Relaxed structures: Fm-3m InTe(100) on P63mc AlN(10-10)

5 cells of InTe(100) on 6 of AlN(10-10), with [001] along [1-210]; the film is strained by +0.1% and −3.7% in the plane and +1.4% along its normal. The learned potential PET-MAD placed the film on the substrate, for up to three pairs of terminations. DFT then relaxed up to 6 Å on each side of the interface, with the rest of the substrate held and the rest of the film rigid, and the same atoms of each slab alone.

The interface (84 Al, 20 In, 84 N and 20 Te atoms), relaxed in r2SCAN+rVV10:
208
Lattice="-6.2031 0 0 -3.1016 -14.9154 0 0 0 43.2" pbc="T T F"
N -6.205 -11.828 7.001
N -3.103 -11.828 7.001
N -6.205 -6.856 7.001
N -3.103 -6.856 7.001
N -6.205 -1.884 7.001
N -3.103 -1.884 7.001
Al -6.206 -10.077 7.197
Al -3.104 -10.077 7.197
Al -6.206 -5.106 7.197
Al -3.104 -5.106 7.197
Al -6.206 -0.134 7.197
Al -3.104 -0.134 7.197
N -7.757 -14.311 7.83
N -4.655 -14.311 7.83
Al -7.755 -12.411 7.767
Al -4.653 -12.411 7.767
N -7.757 -9.339 7.83
N -4.655 -9.339 7.83
Al -4.653 -7.439 7.767
Al -1.552 -7.439 7.767
N -4.655 -4.367 7.83
N -1.553 -4.367 7.83
Al -4.653 -2.468 7.767
Al -1.552 -2.468 7.767
N -7.755 -11.851 9.64
N -4.654 -11.851 9.64
N -4.654 -6.879 9.64
N -1.552 -6.879 9.64
N -4.654 -1.907 9.64
N -1.552 -1.907 9.64
Al -7.755 -9.966 9.677
Al -4.654 -9.966 9.677
Al -4.654 -4.994 9.677
Al -1.552 -4.994 9.677
Al -4.654 -0.023 9.677
Al -1.552 -0.023 9.677
N -6.205 -14.329 10.527
N -3.103 -14.329 10.527
Al -6.204 -12.426 10.523
Al -3.103 -12.426 10.523
N -6.205 -9.357 10.527
N -3.103 -9.357 10.527
Al -6.204 -7.454 10.523
Al -3.103 -7.454 10.523
N -6.205 -4.386 10.527
N -3.103 -4.386 10.527
Al -6.204 -2.482 10.523
Al -3.103 -2.482 10.523
N -6.203 -11.849 12.321
N -3.102 -11.849 12.321
Al -6.203 -9.952 12.321
Al -3.102 -9.952 12.321
N -6.203 -6.878 12.321
N -3.102 -6.878 12.321
Al -6.203 -4.98 12.321
Al -3.102 -4.98 12.321
N -6.203 -1.906 12.321
N -3.102 -1.906 12.321
Al -6.203 -0.008 12.321
Al -3.102 -0.008 12.321
N -7.754 -14.335 13.217
N -4.652 -14.335 13.217
Al -7.754 -12.438 13.217
Al -4.652 -12.438 13.217
N -7.754 -9.364 13.217
N -4.652 -9.364 13.217
Al -7.754 -7.466 13.217
Al -4.652 -7.466 13.217
N -4.652 -4.392 13.217
N -1.551 -4.392 13.217
Al -4.652 -2.494 13.217
Al -1.551 -2.494 13.217
N -7.754 -11.849 15.007
N -4.652 -11.849 15.007
Al -7.754 -9.952 15.007
Al -4.652 -9.952 15.007
N -4.652 -6.878 15.007
N -1.551 -6.878 15.007
Al -4.652 -4.98 15.007
Al -1.551 -4.98 15.007
N -4.652 -1.906 15.007
N -1.551 -1.906 15.007
Al -4.652 -0.008 15.007
Al -1.551 -0.008 15.007
N -6.203 -14.335 15.903
N -3.102 -14.335 15.903
Al -6.203 -12.438 15.903
Al -3.102 -12.438 15.903
N -6.203 -9.364 15.903
N -3.102 -9.364 15.903
Al -6.203 -7.466 15.903
Al -3.102 -7.466 15.903
N -6.203 -4.392 15.903
N -3.102 -4.392 15.903
Al -6.203 -2.494 15.903
Al -3.102 -2.494 15.903
N -6.203 -11.849 17.693
N -3.102 -11.849 17.693
Al -6.203 -9.952 17.693
Al -3.102 -9.952 17.693
N -6.203 -6.878 17.693
N -3.102 -6.878 17.693
Al -6.203 -4.98 17.693
Al -3.102 -4.98 17.693
N -6.203 -1.906 17.693
N -3.102 -1.906 17.693
Al -6.203 -0.008 17.693
Al -3.102 -0.008 17.693
N -7.754 -14.335 18.589
N -4.652 -14.335 18.589
Al -7.754 -12.438 18.589
Al -4.652 -12.438 18.589
N -7.754 -9.364 18.589
N -4.652 -9.364 18.589
Al -7.754 -7.466 18.589
Al -4.652 -7.466 18.589
N -4.652 -4.392 18.589
N -1.551 -4.392 18.589
Al -4.652 -2.494 18.589
Al -1.551 -2.494 18.589
Al -4.652 -14.909 20.399
N -7.754 -11.858 20.386
N -4.652 -11.858 20.401
Al -7.754 -9.965 20.378
Al -4.652 -9.956 20.401
N -4.652 -6.887 20.378
N -1.551 -6.87 20.377
Al -4.652 -4.983 20.365
Al -1.551 -4.969 20.373
N -4.652 -1.9 20.386
N -1.551 -1.899 20.401
Al -4.652 -0.002 20.381
Al -6.209 -7.491 21.238
Al -3.095 -7.491 21.238
N -6.193 -4.385 21.234
N -3.112 -4.385 21.234
N -6.22 -14.341 21.283
N -3.084 -14.342 21.284
Al -6.21 -12.447 21.287
Al -3.095 -12.447 21.287
N -6.222 -9.375 21.278
N -3.082 -9.375 21.278
Al -6.194 -2.497 21.267
Al -3.111 -2.498 21.267
N -6.196 -6.863 23.039
N -3.109 -6.863 23.039
Al -6.211 -4.975 23.032
Al -3.094 -4.975 23.032
Al -6.19 -14.911 23.109
Al -3.114 -14.911 23.11
N -6.235 -11.821 23.101
N -3.071 -11.822 23.101
Al -6.216 -9.927 23.124
Al -3.089 -9.927 23.124
N -6.179 -1.903 23.118
N -3.127 -1.903 23.119
N -4.652 -14.271 23.822
N -4.652 -9.358 23.837
Al -4.652 -7.587 23.753
N -1.551 -4.376 23.788
Al -1.551 -2.603 23.792
Al -7.754 -12.48 23.932
Al -4.653 -12.471 23.884
Al -1.551 -7.4 23.861
N -4.652 -4.462 23.875
Al -4.653 -2.631 23.924
N -7.753 -14.339 23.993
N -7.754 -9.247 24.012
In -4.652 -5.502 25.96
In -7.741 -14.789 26.163
In -7.754 -9.157 26.273
Te -1.55 -6.219 26.461
Te -7.759 -11.963 26.698
In -4.657 -11.842 26.665
Te -4.665 -2.709 26.733
Te -1.548 -0.07 26.737
Te -4.657 -8.849 26.833
In -1.563 -3.09 26.87
Te -4.662 -12.001 29.725
In -4.656 -8.971 29.745
In -1.559 -0.105 29.655
In -1.556 -6.147 29.819
Te -1.555 -3.113 29.904
In -7.764 -12.059 30.018
Te -7.761 -9.104 30.001
Te -4.662 -6.037 29.997
In -4.658 -3.071 30.034
Te -4.658 -0.092 30.05
Te -7.763 -12.038 33.14
Te -4.661 -9.055 33.14
Te -1.56 -6.072 33.14
Te -4.661 -3.089 33.14
Te -1.56 -0.105 33.14
In -4.664 -12.037 33.356
In -7.765 -9.054 33.356
In -4.664 -6.071 33.356
In -1.562 -3.088 33.356
In -4.664 -0.105 33.356
In -7.77 -12.035 36.154
In -4.668 -9.052 36.154
In -1.567 -6.069 36.154
In -4.668 -3.086 36.154
In -1.567 -0.103 36.154
Te -4.67 -12.035 36.496
Te -7.771 -9.052 36.496
Te -4.67 -6.069 36.496
Te -1.568 -3.086 36.496
Te -4.67 -0.102 36.496

The strained slab of Fm-3m InTe(100) alone (20 In and 20 Te atoms), relaxed in r2SCAN+rVV10:
40
Lattice="-6.2031 0 0 -3.1016 -14.9154 0 0 0 23.04" pbc="T T F"
Te -7.763 -12.103 6.501
Te -4.662 -9.12 6.501
Te -1.56 -6.137 6.501
Te -4.662 -3.154 6.501
Te -1.56 -0.171 6.501
In -4.662 -12.103 6.854
In -7.763 -9.12 6.854
In -4.662 -6.137 6.854
In -1.56 -3.154 6.854
In -4.662 -0.171 6.854
In -7.766 -12.103 9.631
In -4.664 -9.12 9.631
In -1.563 -6.137 9.631
In -4.664 -3.154 9.631
In -1.563 -0.171 9.631
Te -4.664 -12.103 9.899
Te -7.766 -9.12 9.899
Te -4.664 -6.137 9.899
Te -1.563 -3.154 9.899
Te -4.664 -0.17 9.899
Te -7.766 -12.099 13.066
Te -4.664 -9.116 13.066
Te -1.563 -6.133 13.066
Te -4.664 -3.149 13.066
Te -1.563 -0.166 13.066
In -4.667 -12.098 13.282
In -7.768 -9.115 13.282
In -4.667 -6.132 13.282
In -1.565 -3.149 13.282
In -4.667 -0.166 13.282
In -7.773 -12.096 16.08
In -4.671 -9.113 16.08
In -1.57 -6.13 16.08
In -4.671 -3.147 16.08
In -1.57 -0.164 16.08
Te -4.673 -12.096 16.422
Te -7.774 -9.113 16.422
Te -4.673 -6.13 16.422
Te -1.571 -3.147 16.422
Te -4.673 -0.163 16.422
